Relaxed crystal structures

Hf3TiC4 (R-3m), relaxed in r2SCAN:
{"group": "R-3m", "cell": {"a": 3.235, "c": 31.576}, "sites": [["Ti", "3a", 0, 0, 0], ["Hf", "3b", 0, 0, 0.5], ["Hf", "6c", 0, 0, 0.2521], ["C", "6c", 0, 0, 0.3721], ["C", "6c", 0, 0, 0.124]]}

HfNbInC (P-3m1), relaxed in r2SCAN:
{"group": "P-3m1", "cell": {"a": 3.248, "c": 14.6}, "sites": [["Hf", "2d", "1/3", "2/3", 0.085], ["Nb", "2d", "1/3", "2/3", 0.4202], ["In", "2d", "1/3", "2/3", 0.7442], ["C", "1a", 0, 0, 0], ["C", "1b", 0, 0, 0.5]]}

HfNbInC (P63mc), relaxed in r2SCAN:
{"group": "P6_3mc", "cell": {"a": 3.217, "c": 14.776}, "sites": [["Hf", "2b", "1/3", "2/3", 0.085], ["Nb", "2b", "1/3", "2/3", 0.4178], ["In", "2b", "1/3", "2/3", 0.7552], ["C", "2a", 0, 0, -0.0001]]}

Sc2WC2 (C2/m), relaxed in r2SCAN:
{"group": "C2/m", "cell": {"a": 10.663, "b": 3.249, "c": 8.792, "beta": 114.76}, "sites": [["Sc", "2a", 0, 0, 0], ["Sc", "2c", 0, 0, 0.5], ["Sc", "4i", 0.3278, 0, 0.1631], ["W", "4i", 0.3109, 0, 0.6588], ["C", "4i", 0.3268, 0, 0.4177], ["C", "4i", 0.3307, 0, 0.9035]]}
